Relaxed surfaces of Fe2TiO5 (Cmcm)

Miller indices refer to the conventional cell with roughly a = 3.8 Å, b = 10.0 Å, c = 10.0 Å. A slab's termination, or an adsorbate's site, needn't be the most stable one. Unless it was free, the lattice is the bulk crystal's, which may come from another functional.

A (011) slab with H added as an adsorbate (24 Fe, 1 H, 60 O and 12 Ti atoms, net moment 0.2 μB), relaxed in r2SCAN with the first 66 atoms held:
97
Lattice="7.4017 0 0 3.6561 14.0034 0 0 0 25.167" pbc="T T F"
O 3.661 10.348 6.212
O 7.362 10.348 6.212
O 5.514 8.068 6.529
O 9.215 8.068 6.529
Ti 5.511 9.847 6.668
Ti 9.212 9.847 6.668
O 5.508 12.053 6.832
O 9.209 12.053 6.832
Fe 3.655 12.42 6.824
Fe 7.356 12.42 6.824
O 3.708 0.288 7.164
O 7.409 0.288 7.164
O 1.851 4.502 7.608
O 5.552 4.502 7.608
Fe 1.821 6.53 7.568
Fe 5.522 6.53 7.568
O 3.675 6.286 7.99
O 7.376 6.286 7.99
Fe 3.688 4.157 8.187
Fe 7.389 4.157 8.187
O 5.514 9.999 8.473
O 9.215 9.999 8.473
O 3.678 12.308 8.828
O 7.379 12.308 8.828
Ti 3.718 0.562 8.901
Ti 7.419 0.562 8.901
O 3.708 2.412 8.991
O 7.409 2.412 8.991
Fe 5.514 11.968 9.105
Fe 9.215 11.968 9.105
O 1.868 0.051 9.474
O 5.569 0.051 9.474
O 5.53 7.033 9.601
O 9.231 7.033 9.601
O 3.692 4.709 10.09
O 7.393 4.709 10.09
Ti 3.677 6.555 10.063
Ti 7.378 6.555 10.063
Fe 5.533 9.127 10.156
Fe 9.234 9.127 10.156
O 3.68 8.651 10.394
O 7.381 8.651 10.394
O 5.547 11.046 10.767
O 9.248 11.046 10.767
Fe 3.705 2.973 11.016
Fe 7.406 2.973 11.016
O 3.722 0.878 11.183
O 7.422 0.878 11.183
O 1.852 2.734 11.484
O 5.553 2.734 11.484
Fe 1.868 0.639 11.651
Fe 5.569 0.639 11.651
O 3.682 6.569 11.9
O 7.383 6.569 11.9
O 5.55 8.964 12.273
O 9.251 8.964 12.273
Fe 3.697 8.489 12.511
Fe 7.397 8.489 12.511
Ti 5.553 11.06 12.604
Ti 9.254 11.06 12.604
O 5.538 12.907 12.577
O 9.239 12.907 12.577
O 3.699 10.582 13.066
O 7.4 10.582 13.066
O 3.705 3.561 13.193
O 7.406 3.561 13.193
Fe 3.723 5.498 13.464
O 1.977 1.283 13.602
Fe 7.408 5.667 13.559
O 5.593 1.182 13.694
Ti 1.837 3.103 13.747
Ti 5.58 2.987 13.75
O 1.852 5.3 13.772
O 5.553 5.343 13.777
O 7.435 7.631 14.208
O 3.658 8.218 14.42
Fe 5.631 13.633 14.449
Fe 9.581 13.365 14.481
O 9.36 11.295 14.78
O 5.403 10.939 14.923
O 3.93 13.341 15.036
Fe 3.495 10.202 15.093
Fe 7.478 11.061 15.137
O 7.229 12.927 15.107
H 5.123 11.713 15.444
O 1.888 3.336 15.496
O 5.539 3.337 15.484
O 3.721 5.626 15.581
O 7.421 5.512 15.705
Fe 1.868 5.193 15.806
Fe 5.575 5.189 15.784
Ti 7.436 7.722 16.027
Ti 3.717 7.676 16.17
O 7.518 9.473 16.176
O 9.247 7.105 16.538
O 5.594 7.162 16.507
O 3.616 9.338 16.749

A (011) slab with H added as an adsorbate (24 Fe, 1 H, 60 O and 12 Ti atoms, net moment 0.2 μB), relaxed in r2SCAN with the first 66 atoms held:
97
Lattice="7.4017 0 0 3.6561 14.0034 0 0 0 25.167" pbc="T T F"
O 3.661 10.348 6.212
O 7.362 10.348 6.212
O 5.514 8.068 6.529
O 9.215 8.068 6.529
Ti 5.511 9.847 6.668
Ti 9.212 9.847 6.668
O 5.508 12.053 6.832
O 9.209 12.053 6.832
Fe 3.655 12.42 6.824
Fe 7.356 12.42 6.824
O 3.708 0.288 7.164
O 7.409 0.288 7.164
O 1.851 4.502 7.608
O 5.552 4.502 7.608
Fe 1.821 6.53 7.568
Fe 5.522 6.53 7.568
O 3.675 6.286 7.99
O 7.376 6.286 7.99
Fe 3.688 4.157 8.187
Fe 7.389 4.157 8.187
O 5.514 9.999 8.473
O 9.215 9.999 8.473
O 3.678 12.308 8.828
O 7.379 12.308 8.828
Ti 3.718 0.562 8.901
Ti 7.419 0.562 8.901
O 3.708 2.412 8.991
O 7.409 2.412 8.991
Fe 5.514 11.968 9.105
Fe 9.215 11.968 9.105
O 1.868 0.051 9.474
O 5.569 0.051 9.474
O 5.53 7.033 9.601
O 9.231 7.033 9.601
O 3.692 4.709 10.09
O 7.393 4.709 10.09
Ti 3.677 6.555 10.063
Ti 7.378 6.555 10.063
Fe 5.533 9.127 10.156
Fe 9.234 9.127 10.156
O 3.68 8.651 10.394
O 7.381 8.651 10.394
O 5.547 11.046 10.767
O 9.248 11.046 10.767
Fe 3.705 2.973 11.016
Fe 7.406 2.973 11.016
O 3.722 0.878 11.183
O 7.422 0.878 11.183
O 1.852 2.734 11.484
O 5.553 2.734 11.484
Fe 1.868 0.639 11.651
Fe 5.569 0.639 11.651
O 3.682 6.569 11.9
O 7.383 6.569 11.9
O 5.55 8.964 12.273
O 9.251 8.964 12.273
Fe 3.697 8.489 12.511
Fe 7.397 8.489 12.511
Ti 5.553 11.06 12.604
Ti 9.254 11.06 12.604
O 5.538 12.907 12.577
O 9.239 12.907 12.577
O 3.699 10.582 13.066
O 7.4 10.582 13.066
O 3.705 3.561 13.193
O 7.406 3.561 13.193
Fe 3.717 5.497 13.46
O 1.963 1.263 13.614
Fe 7.408 5.662 13.555
O 5.543 1.191 13.683
Ti 1.838 3.083 13.75
Ti 5.574 3.004 13.754
O 1.848 5.298 13.767
O 5.552 5.331 13.769
O 7.429 7.625 14.203
O 3.659 8.254 14.426
Fe 9.454 13.396 14.489
Fe 5.559 13.586 14.458
O 9.378 11.34 14.768
O 5.359 11.059 15.023
O 3.81 13.453 14.994
Fe 3.5 10.248 15.097
Fe 7.481 11.076 15.125
O 7.272 12.983 15.057
O 1.892 3.341 15.495
O 5.533 3.345 15.488
O 3.718 5.646 15.564
O 7.417 5.515 15.705
Fe 1.867 5.203 15.798
Fe 5.569 5.204 15.782
H 5.245 11.611 15.81
Ti 7.431 7.73 16.022
Ti 3.711 7.703 16.167
O 7.504 9.48 16.156
O 9.246 7.119 16.532
O 5.586 7.174 16.504
O 3.613 9.368 16.75

A (011) slab (24 Fe, 60 O and 12 Ti atoms), relaxed in r2SCAN with the first 66 atoms held:
96
Lattice="7.4017 0 0 3.6561 14.0034 0 0 0 25.167" pbc="T T F"
O 3.661 10.348 6.212
O 7.362 10.348 6.212
O 5.514 8.068 6.529
O 9.215 8.068 6.529
Ti 5.511 9.847 6.668
Ti 9.212 9.847 6.668
O 5.508 12.053 6.832
O 9.209 12.053 6.832
Fe 3.655 12.42 6.824
Fe 7.356 12.42 6.824
O 3.708 0.288 7.164
O 7.409 0.288 7.164
O 1.851 4.502 7.608
O 5.552 4.502 7.608
Fe 1.821 6.53 7.568
Fe 5.522 6.53 7.568
O 3.675 6.286 7.99
O 7.376 6.286 7.99
Fe 3.688 4.157 8.187
Fe 7.389 4.157 8.187
O 5.514 9.999 8.473
O 9.215 9.999 8.473
O 3.678 12.308 8.828
O 7.379 12.308 8.828
Ti 3.718 0.562 8.901
Ti 7.419 0.562 8.901
O 3.708 2.412 8.991
O 7.409 2.412 8.991
Fe 5.514 11.968 9.105
Fe 9.215 11.968 9.105
O 1.868 0.051 9.474
O 5.569 0.051 9.474
O 5.53 7.033 9.601
O 9.231 7.033 9.601
O 3.692 4.709 10.09
O 7.393 4.709 10.09
Ti 3.677 6.555 10.063
Ti 7.378 6.555 10.063
Fe 5.533 9.127 10.156
Fe 9.234 9.127 10.156
O 3.68 8.651 10.394
O 7.381 8.651 10.394
O 5.547 11.046 10.767
O 9.248 11.046 10.767
Fe 3.705 2.973 11.016
Fe 7.406 2.973 11.016
O 3.722 0.878 11.183
O 7.422 0.878 11.183
O 1.852 2.734 11.484
O 5.553 2.734 11.484
Fe 1.868 0.639 11.651
Fe 5.569 0.639 11.651
O 3.682 6.569 11.9
O 7.383 6.569 11.9
O 5.55 8.964 12.273
O 9.251 8.964 12.273
Fe 3.697 8.489 12.511
Fe 7.397 8.489 12.511
Ti 5.553 11.06 12.604
Ti 9.254 11.06 12.604
O 5.538 12.907 12.577
O 9.239 12.907 12.577
O 3.699 10.582 13.066
O 7.4 10.582 13.066
O 3.705 3.561 13.193
O 7.406 3.561 13.193
Fe 3.716 5.648 13.562
Fe 7.417 5.647 13.561
O 1.866 1.2 13.676
O 5.566 1.2 13.676
Ti 1.856 3.05 13.766
Ti 5.557 3.05 13.766
O 1.851 5.306 13.839
O 5.552 5.307 13.839
O 3.716 7.618 14.195
O 7.417 7.617 14.195
Fe 5.541 13.458 14.48
Fe 9.242 13.458 14.48
O 5.555 11.328 14.677
O 9.256 11.329 14.677
Fe 3.708 11.084 15.1
Fe 7.409 11.084 15.1
O 3.678 13.114 15.059
O 7.379 13.113 15.059
O 1.867 3.324 15.503
O 5.567 3.324 15.503
Fe 1.875 5.195 15.843
Fe 5.576 5.195 15.843
O 3.722 5.562 15.833
O 7.423 5.561 15.835
Ti 3.72 7.768 15.999
Ti 7.42 7.768 15.999
O 3.716 9.547 16.139
O 7.417 9.546 16.139
O 5.57 7.265 16.456
O 9.271 7.265 16.456

A (011) slab (24 Fe, 60 O and 12 Ti atoms), relaxed in HSE06+D4 with the first 66 atoms held:
96
Lattice="7.4017 0 0 3.6561 14.0034 0 0 0 25.167" pbc="T T F"
O 3.661 10.348 6.212
O 7.362 10.348 6.212
O 5.514 8.068 6.529
O 9.215 8.068 6.529
Ti 5.511 9.847 6.668
Ti 9.212 9.847 6.668
O 5.508 12.053 6.832
O 9.209 12.053 6.832
Fe 3.655 12.42 6.824
Fe 7.356 12.42 6.824
O 3.708 0.288 7.164
O 7.409 0.288 7.164
O 1.851 4.502 7.608
O 5.552 4.502 7.608
Fe 1.821 6.53 7.568
Fe 5.522 6.53 7.568
O 3.675 6.286 7.99
O 7.376 6.286 7.99
Fe 3.688 4.157 8.187
Fe 7.389 4.157 8.187
O 5.514 9.999 8.473
O 9.215 9.999 8.473
O 3.678 12.308 8.828
O 7.379 12.308 8.828
Ti 3.718 0.562 8.901
Ti 7.419 0.562 8.901
O 3.708 2.412 8.991
O 7.409 2.412 8.991
Fe 5.514 11.968 9.105
Fe 9.215 11.968 9.105
O 1.868 0.051 9.474
O 5.569 0.051 9.474
O 5.53 7.033 9.601
O 9.231 7.033 9.601
O 3.692 4.709 10.09
O 7.393 4.709 10.09
Ti 3.677 6.555 10.063
Ti 7.378 6.555 10.063
Fe 5.533 9.127 10.156
Fe 9.234 9.127 10.156
O 3.68 8.651 10.394
O 7.381 8.651 10.394
O 5.547 11.046 10.767
O 9.248 11.046 10.767
Fe 3.705 2.973 11.016
Fe 7.406 2.973 11.016
O 3.722 0.878 11.183
O 7.422 0.878 11.183
O 1.852 2.734 11.484
O 5.553 2.734 11.484
Fe 1.868 0.639 11.651
Fe 5.569 0.639 11.651
O 3.682 6.569 11.9
O 7.383 6.569 11.9
O 5.55 8.964 12.273
O 9.251 8.964 12.273
Fe 3.697 8.489 12.511
Fe 7.397 8.489 12.511
Ti 5.553 11.06 12.604
Ti 9.254 11.06 12.604
O 5.538 12.907 12.577
O 9.239 12.907 12.577
O 3.699 10.582 13.066
O 7.4 10.582 13.066
O 3.705 3.561 13.193
O 7.406 3.561 13.193
Fe 3.712 5.64 13.542
Fe 7.413 5.64 13.542
O 1.867 1.203 13.662
O 5.568 1.203 13.662
Ti 1.856 3.045 13.752
Ti 5.557 3.045 13.752
O 1.851 5.298 13.828
O 5.552 5.298 13.828
O 3.713 7.604 14.182
O 7.414 7.604 14.182
Fe 5.537 13.458 14.462
Fe 9.238 13.458 14.462
O 5.553 11.328 14.643
O 9.254 11.328 14.643
Fe 3.707 11.08 15.081
Fe 7.408 11.08 15.081
O 3.682 13.102 15.056
O 7.383 13.102 15.056
O 1.861 3.318 15.469
O 5.562 3.318 15.469
Fe 1.87 5.2 15.813
Fe 5.57 5.2 15.813
O 3.715 5.563 15.837
O 7.416 5.563 15.837
Ti 3.714 7.767 15.969
Ti 7.415 7.767 15.969
O 3.712 9.532 16.107
O 7.412 9.532 16.107
O 5.565 7.276 16.409
O 9.266 7.276 16.409
